Relaxed surfaces of Y3PdGe3 (Imm2)

Miller indices refer to the conventional cell with roughly a = 4.2 Å, b = 4.1 Å, c = 18.0 Å. A slab's termination, or an adsorbate's site, needn't be the most stable one. Unless it was free, the lattice is the bulk crystal's, which may come from another functional.

A (110) slab with Ge4Y2 beyond the crystal's formula (28 Ge, 8 Pd and 26 Y atoms), relaxed in r2SCAN:
62
Lattice="5.8292 0 0 0 18.2736 0 0 0 26.9481" pbc="T T F"
Ge 1.76 10.365 7.644
Ge 4.551 1.131 7.705
Ge 4.641 16.991 7.668
Y 4.532 9.209 7.966
Y 1.6 18.224 7.991
Pd 1.432 7.99 8.142
Ge 5.772 6.141 8.838
Ge 2.905 2.623 8.923
Ge 0.136 11.849 8.941
Ge 3.008 15.57 8.904
Y 0.049 3.28 9.093
Y 3.099 12.48 9.104
Y 0.134 14.905 9.148
Y 2.91 5.766 9.174
Pd 4.679 7.91 10.484
Y 4.569 0 10.637
Y 1.737 9.224 10.646
Pd 1.723 17.037 10.579
Ge 1.665 1.189 10.695
Ge 4.671 10.354 10.683
Ge 0.2 2.869 12.008
Y 3.134 3.368 12.01
Y 0.235 5.819 11.976
Ge 3.165 6.439 11.991
Ge 3.172 11.988 12.011
Y 0.278 12.532 12.007
Y 3.195 14.939 12.024
Ge 0.262 15.52 12.002
Ge 4.677 1.224 13.474
Pd 1.762 7.943 13.474
Y 4.677 9.127 13.474
Ge 1.762 10.348 13.474
Pd 4.677 17.094 13.474
Y 1.762 18.199 13.474
Ge 3.324 2.869 14.94
Y 0.39 3.368 14.938
Ge 0.352 11.988 14.937
Y 3.246 12.532 14.941
Y 0.328 14.939 14.924
Ge 3.262 15.52 14.946
Y 3.289 5.819 14.972
Ge 0.359 6.439 14.957
Y 4.784 0 16.311
Ge 1.859 1.189 16.253
Y 1.787 9.224 16.302
Ge 4.682 10.354 16.265
Pd 1.801 17.037 16.369
Pd 4.674 7.91 16.464
Y 0.614 5.766 17.774
Y 0.425 12.48 17.845
Y 3.39 14.905 17.8
Y 3.475 3.28 17.855
Ge 0.619 2.623 18.025
Ge 3.388 11.849 18.007
Ge 0.516 15.57 18.044
Ge 3.581 6.141 18.111
Pd 2.092 7.99 18.806
Y 4.821 9.209 18.982
Y 1.924 18.224 18.957
Ge 4.802 1.131 19.243
Ge 1.764 10.365 19.304
Ge 4.712 16.991 19.28

A (110) slab (24 Ge, 8 Pd and 24 Y atoms), relaxed in r2SCAN:
56
Lattice="5.8292 0 0 0 18.2736 0 0 0 26.9481" pbc="T T F"
Ge 3 6.216 7.645
Ge 0.15 2.67 7.701
Y 2.963 3.352 7.692
Y 0.035 5.739 7.734
Ge 4.411 1.174 8.945
Pd 1.601 7.901 8.959
Ge 1.63 10.303 9.103
Y 1.469 0.188 9.278
Y 4.505 9.04 9.333
Pd 4.328 17.132 9.64
Ge 2.893 15.275 10.349
Ge 0.034 11.763 10.404
Y 2.98 12.419 10.541
Ge 3.079 2.836 10.597
Y 0.137 3.414 10.577
Y 3.017 5.837 10.555
Ge 0.119 6.469 10.555
Y 0.025 14.901 10.657
Pd 1.743 17.066 11.887
Ge 1.667 1.222 12.02
Y 1.586 9.09 11.979
Y 4.599 0.099 12.092
Pd 4.534 7.965 12.05
Ge 4.579 10.362 12.13
Ge 0.244 2.846 13.474
Y 3.158 3.402 13.474
Y 0.244 5.829 13.474
Ge 3.158 6.382 13.474
Ge 3.158 12.043 13.474
Y 0.244 12.507 13.474
Y 3.158 14.962 13.474
Ge 0.244 15.685 13.474
Ge 1.738 10.362 14.818
Y 1.718 0.099 14.856
Ge 4.649 1.222 14.928
Pd 1.783 7.965 14.898
Y 4.731 9.09 14.969
Pd 4.573 17.066 15.061
Y 0.463 14.901 16.292
Ge 3.238 2.836 16.351
Y 0.35 3.414 16.371
Y 3.3 5.837 16.393
Ge 0.369 6.469 16.393
Y 3.337 12.419 16.408
Ge 0.453 11.763 16.544
Ge 3.423 15.275 16.599
Pd 1.989 17.132 17.309
Y 1.812 9.04 17.615
Y 4.847 0.188 17.671
Ge 4.687 10.303 17.845
Ge 1.906 1.174 18.003
Pd 4.715 7.901 17.989
Ge 0.337 2.67 19.248
Y 0.452 5.739 19.214
Y 3.354 3.352 19.256
Ge 3.317 6.216 19.303

A (110) slab with Ge6Y4 beyond the crystal's formula (15 Ge, 3 Pd and 13 Y atoms), relaxed in r2SCAN:
31
Lattice="5.8292 0 0 -2.9146 9.1368 0 0 0 26.9481" pbc="T T F"
Ge 4.585 1.164 7.745
Ge 1.739 7.875 7.683
Y -1.295 9.109 7.993
Ge 2.944 2.694 8.902
Ge 0.086 6.423 8.891
Y 0.109 3.323 9.106
Y 3.038 5.763 9.158
Pd -1.187 7.915 10.573
Y 4.594 0.001 10.651
Ge 1.693 1.207 10.682
Ge 0.22 2.863 12.012
Y 3.157 3.377 12.002
Y 0.272 5.801 12.011
Ge 3.178 6.39 12.001
Ge 4.677 1.21 13.474
Pd 1.762 7.938 13.474
Y -1.153 9.083 13.474
Ge 3.304 2.863 14.936
Y 0.367 3.377 14.946
Y 3.252 5.801 14.937
Ge 0.346 6.39 14.947
Y 4.76 0.001 16.297
Ge 1.831 1.207 16.266
Pd -1.118 7.915 16.376
Y 3.414 3.323 17.842
Y 0.486 5.763 17.791
Ge 0.58 2.694 18.046
Ge 3.437 6.423 18.057
Y -1.01 9.109 18.955
Ge 4.768 1.164 19.203
Ge 1.785 7.875 19.266

A (110) slab (24 Ge, 8 Pd and 24 Y atoms), relaxed in r2SCAN:
56
Lattice="5.8292 0 0 0 18.2736 0 0 0 26.9481" pbc="T T F"
Ge 4.768 1.228 7.669
Y 1.688 0.083 7.978
Pd 4.378 17.126 8.128
Ge 3.098 2.689 8.91
Ge 2.903 15.272 8.856
Y 0.238 3.395 9.109
Ge 0.364 6.355 9.119
Y 3.013 12.407 9.098
Y 3.215 5.814 9.189
Ge 0.192 11.811 9.151
Y 0.024 14.871 9.171
Ge 4.498 10.277 10.428
Pd 4.675 7.897 10.528
Pd 1.775 17.038 10.482
Y 4.671 0.094 10.642
Y 1.61 9.096 10.612
Ge 1.794 1.216 10.7
Ge 0.262 2.821 12.014
Y 3.197 3.402 12.019
Y 0.271 5.801 12.036
Ge 3.185 6.427 12.02
Ge 3.183 11.948 12.027
Y 0.24 12.511 12.011
Y 3.148 14.964 11.987
Ge 0.253 15.573 11.996
Ge 4.677 1.21 13.474
Pd 1.762 7.975 13.474
Y 4.677 9.095 13.474
Ge 1.762 10.364 13.474
Pd 4.677 17.085 13.474
Y 1.762 18.26 13.474
Ge 3.262 2.821 14.934
Y 0.327 3.402 14.929
Y 3.253 5.801 14.912
Ge 0.338 6.427 14.928
Ge 0.34 11.948 14.921
Y 3.284 12.511 14.937
Y 0.376 14.964 14.961
Ge 3.27 15.573 14.952
Ge 1.73 1.216 16.248
Y 4.682 0.094 16.307
Y 1.914 9.096 16.336
Pd 4.678 7.897 16.42
Ge 4.855 10.277 16.521
Pd 1.749 17.038 16.466
Y 3.286 3.395 17.84
Y 0.309 5.814 17.759
Ge 3.16 6.355 17.829
Ge 3.332 11.811 17.797
Y 3.5 14.871 17.777
Y 0.511 12.407 17.85
Ge 0.426 2.689 18.038
Ge 0.62 15.272 18.092
Pd 4.975 17.126 18.82
Y 1.836 0.083 18.97
Ge 4.585 1.228 19.279

A (110) slab with Ge8Y6 beyond the crystal's formula (26 Ge, 6 Pd and 24 Y atoms), relaxed in r2SCAN:
56
Lattice="5.8292 0 0 0 18.2736 0 0 0 26.9481" pbc="T T F"
Ge 4.673 17.01 7.668
Ge 4.651 1.164 7.752
Y 1.653 18.246 8.001
Ge 2.99 2.663 8.896
Ge 3.032 15.556 8.904
Y 0.158 3.361 9.115
Ge 0.302 6.288 9.093
Ge 0.236 11.881 9.129
Y 3.084 12.482 9.138
Y 0.147 14.893 9.148
Y 3.167 5.786 9.199
Ge 4.531 10.294 10.393
Pd 4.667 7.909 10.5
Y 4.623 0.011 10.645
Y 1.63 9.105 10.634
Pd 1.758 17.047 10.578
Ge 1.722 1.206 10.692
Ge 0.224 2.845 12.018
Y 3.16 3.383 12.015
Y 0.248 5.815 12.02
Ge 3.175 6.442 12.007
Ge 3.205 11.97 12.033
Y 0.271 12.52 12.002
Y 3.179 14.954 12.039
Ge 0.259 15.539 11.992
Ge 4.677 1.215 13.474
Pd 1.762 7.961 13.474
Y 4.677 9.133 13.474
Ge 1.762 10.354 13.474
Pd 4.677 17.088 13.474
Y 1.762 18.243 13.474
Ge 3.3 2.845 14.93
Y 0.364 3.383 14.934
Y 3.276 5.815 14.928
Ge 0.349 6.442 14.941
Ge 0.318 11.97 14.916
Y 3.253 12.52 14.946
Y 0.345 14.954 14.91
Ge 3.265 15.539 14.956
Y 4.73 0.011 16.303
Ge 1.802 1.206 16.256
Y 1.894 9.105 16.314
Pd 4.686 7.909 16.449
Pd 1.766 17.047 16.37
Ge 4.823 10.294 16.555
Y 0.357 5.786 17.749
Y 3.366 3.361 17.833
Ge 3.287 11.881 17.819
Y 0.44 12.482 17.81
Y 3.377 14.893 17.8
Ge 3.222 6.288 17.855
Ge 0.492 15.556 18.044
Ge 0.534 2.663 18.052
Y 1.871 18.246 18.947
Ge 4.702 1.164 19.196
Ge 4.68 17.01 19.281

A (110) slab with Ge2Y2 beyond the crystal's formula (11 Ge, 3 Pd and 11 Y atoms), relaxed in r2SCAN:
25
Lattice="5.8292 0 0 -2.9146 9.1368 0 0 0 24.0361" pbc="T T F"
Ge 0.177 2.719 7.705
Y 3.01 3.38 7.681
Y 0.138 5.772 7.741
Ge 3.122 6.279 7.661
Ge 4.444 1.154 8.937
Pd 1.665 7.901 9.058
Y 1.536 0.009 9.166
Ge 3.088 2.797 10.584
Y 0.142 3.402 10.561
Y 3.045 5.828 10.58
Ge 0.141 6.458 10.553
Y 4.555 0.001 12.018
Ge 1.64 1.226 12.018
Pd -1.274 7.976 12.018
Ge 0.193 2.797 13.452
Y 3.138 3.402 13.475
Y 0.235 5.828 13.456
Ge 3.139 6.458 13.484
Y 1.744 0.009 14.871
Pd 1.616 7.901 14.978
Ge 4.666 1.154 15.099
Ge 3.103 2.719 16.331
Y 3.142 5.772 16.295
Y 0.27 3.38 16.355
Ge 0.158 6.279 16.375

A (110) slab with GePdY beyond the crystal's formula (13 Ge, 5 Pd and 13 Y atoms), relaxed in r2SCAN:
31
Lattice="5.8292 0 0 -2.9146 9.1368 0 0 0 26.9481" pbc="T T F"
Ge 4.655 1.195 7.593
Y 1.632 0.034 7.97
Pd 1.472 7.964 8.093
Ge -0.042 6.176 8.865
Ge 3.026 2.637 8.966
Y 0.134 3.299 9.086
Y 2.936 5.773 9.175
Pd -1.16 7.905 10.508
Y 4.62 0.063 10.632
Ge 1.733 1.207 10.694
Ge 0.24 2.857 12.007
Y 3.172 3.392 12.018
Y 0.24 5.819 11.987
Ge 3.159 6.433 12.002
Ge 4.677 1.225 13.474
Pd 1.762 7.962 13.474
Y -1.153 9.117 13.474
Ge 3.284 2.857 14.941
Y 0.352 3.392 14.93
Ge 0.365 6.433 14.947
Y 3.284 5.819 14.961
Y 4.733 0.063 16.316
Ge 1.791 1.207 16.254
Pd -1.145 7.905 16.44
Y 0.588 5.773 17.773
Y 3.39 3.299 17.862
Ge 0.498 2.637 17.983
Ge 3.566 6.176 18.083
Pd 2.052 7.964 18.855
Y 1.892 0.034 18.978
Ge 4.698 1.195 19.355

A (110) slab with Ge6Y6 beyond the crystal's formula (24 Ge, 6 Pd and 24 Y atoms), relaxed in r2SCAN:
54
Lattice="5.8292 0 0 0 18.2736 0 0 0 26.9481" pbc="T T F"
Y 3.03 3.25 7.739
Y 0.047 5.686 7.748
Ge 2.979 6.107 7.654
Ge 0.178 2.571 7.753
Pd 1.654 7.901 8.944
Ge 4.531 1.009 9.103
Ge 1.686 10.322 9.127
Y 4.55 9.082 9.346
Y 1.652 0.243 9.359
Ge 0.064 11.805 10.395
Ge 3 15.478 10.436
Ge 0.146 6.488 10.539
Y 3.009 12.518 10.541
Ge 3.124 2.783 10.627
Y 0.177 3.408 10.592
Y 3.043 5.839 10.56
Y 0.062 14.93 10.672
Pd 1.684 17.111 11.914
Y 4.567 0.009 12.038
Pd 4.564 7.991 12.036
Y 1.62 9.131 11.99
Ge 1.657 1.241 12.103
Ge 4.6 10.395 12.114
Ge 0.244 2.904 13.474
Y 3.158 3.434 13.474
Y 0.244 5.859 13.474
Ge 3.158 6.441 13.474
Ge 3.158 12.045 13.474
Y 0.244 12.537 13.474
Y 3.158 14.969 13.474
Ge 0.244 15.676 13.474
Ge 4.659 1.241 14.845
Ge 1.717 10.395 14.834
Y 1.749 0.009 14.91
Pd 1.752 7.991 14.912
Y 4.697 9.131 14.958
Pd 4.633 17.111 15.034
Ge 3.193 2.783 16.321
Y 0.426 14.93 16.276
Y 0.311 3.408 16.356
Y 3.274 5.839 16.388
Ge 0.341 6.488 16.409
Y 3.308 12.518 16.407
Ge 3.316 15.478 16.512
Ge 0.423 11.805 16.553
Y 4.664 0.243 17.589
Y 1.767 9.082 17.603
Ge 1.785 1.009 17.845
Ge 4.631 10.322 17.821
Pd 4.662 7.901 18.004
Ge 0.31 2.571 19.195
Y 3.286 3.25 19.209
Y 0.441 5.686 19.2
Ge 3.337 6.107 19.294

A (110) slab with Ge2Y2 beyond the crystal's formula (26 Ge, 8 Pd and 26 Y atoms), relaxed in r2SCAN:
60
Lattice="5.8292 0 0 0 18.2736 0 0 0 26.9481" pbc="T T F"
Ge 1.692 10.359 7.627
Ge 4.669 0.897 7.82
Y 4.485 9.244 7.963
Y 1.917 18.241 7.98
Pd 1.395 7.989 8.181
Ge 3.095 2.609 8.939
Ge 5.815 6.087 8.854
Ge 2.901 15.461 8.92
Ge 0.075 11.845 8.963
Y 0.178 3.221 9.053
Y 3.014 12.507 9.093
Y 2.952 5.775 9.172
Y 5.826 14.93 9.2
Pd 4.709 7.906 10.451
Pd 1.667 17.089 10.529
Y 1.719 9.252 10.647
Y 4.587 0 10.676
Ge 1.784 1.221 10.716
Ge 4.643 10.36 10.687
Ge 0.252 2.855 11.988
Y 3.186 3.405 12.024
Y 0.262 5.829 11.973
Ge 3.19 6.467 11.998
Ge 3.151 12.011 12.005
Y 0.254 12.543 12.014
Y 3.127 14.965 11.972
Ge 0.214 15.58 12.001
Ge 4.677 1.24 13.474
Pd 1.762 7.968 13.474
Y 4.677 9.117 13.474
Ge 1.762 10.376 13.474
Pd 4.677 17.111 13.474
Y 1.762 18.259 13.474
Y 0.338 3.405 14.924
Ge 0.373 12.011 14.943
Y 3.27 12.543 14.934
Ge 3.31 15.58 14.947
Ge 3.272 2.855 14.96
Y 3.261 5.829 14.975
Ge 0.334 6.467 14.95
Y 0.397 14.965 14.976
Ge 1.74 1.221 16.232
Y 4.766 0 16.272
Y 1.804 9.252 16.301
Ge 4.71 10.36 16.261
Pd 1.856 17.089 16.419
Pd 4.644 7.906 16.497
Y 3.527 14.93 17.748
Y 0.572 5.775 17.776
Y 3.346 3.221 17.895
Y 0.51 12.507 17.855
Ge 0.429 2.609 18.009
Ge 3.448 11.845 17.985
Ge 0.623 15.461 18.028
Ge 3.538 6.087 18.094
Pd 2.129 7.989 18.767
Y 4.868 9.244 18.985
Y 1.607 18.241 18.969
Ge 4.684 0.897 19.128
Ge 1.832 10.359 19.321

A (110) slab with Ge6Y6 beyond the crystal's formula (24 Ge, 6 Pd and 24 Y atoms), relaxed in r2SCAN:
54
Lattice="5.8292 0 0 0 18.2736 0 0 0 26.9481" pbc="T T F"
Ge 4.79 0.961 7.841
Y 2.014 0.003 7.989
Ge 3.193 2.657 8.902
Ge 2.934 15.433 8.907
Y 0.299 3.327 9.075
Ge 0.376 6.279 9.109
Ge 0.172 11.889 9.136
Y 3 12.502 9.123
Y 3.247 5.8 9.199
Y 0.019 14.911 9.199
Ge 4.502 10.301 10.385
Pd 4.713 7.913 10.504
Pd 1.723 17.095 10.516
Y 1.628 9.124 10.624
Y 4.655 0.035 10.68
Ge 1.849 1.238 10.715
Ge 0.274 2.823 11.996
Y 3.211 3.419 12.032
Y 0.28 5.817 12.028
Ge 3.197 6.462 12.012
Ge 3.183 11.976 12.023
Y 0.238 12.525 12.009
Y 3.117 14.979 11.98
Ge 0.224 15.595 11.992
Y 1.762 0.012 13.474
Ge 4.677 1.228 13.474
Pd 1.762 7.989 13.474
Y 4.677 9.121 13.474
Ge 1.762 10.381 13.474
Pd 4.677 17.101 13.474
Y 0.313 3.419 14.916
Y 3.244 5.817 14.92
Ge 0.327 6.462 14.936
Ge 0.341 11.976 14.925
Y 3.286 12.525 14.939
Ge 3.25 2.823 14.952
Y 0.407 14.979 14.968
Ge 3.3 15.595 14.956
Ge 1.675 1.238 16.233
Y 4.698 0.035 16.268
Y 1.895 9.124 16.324
Pd 4.64 7.913 16.444
Pd 1.801 17.095 16.432
Ge 4.851 10.301 16.563
Y 0.277 5.8 17.749
Y 3.504 14.911 17.75
Ge 3.148 6.279 17.839
Ge 3.352 11.889 17.812
Y 0.523 12.502 17.825
Y 3.225 3.327 17.873
Ge 0.331 2.657 18.046
Ge 0.59 15.433 18.041
Y 1.51 0.003 18.959
Ge 4.563 0.961 19.107
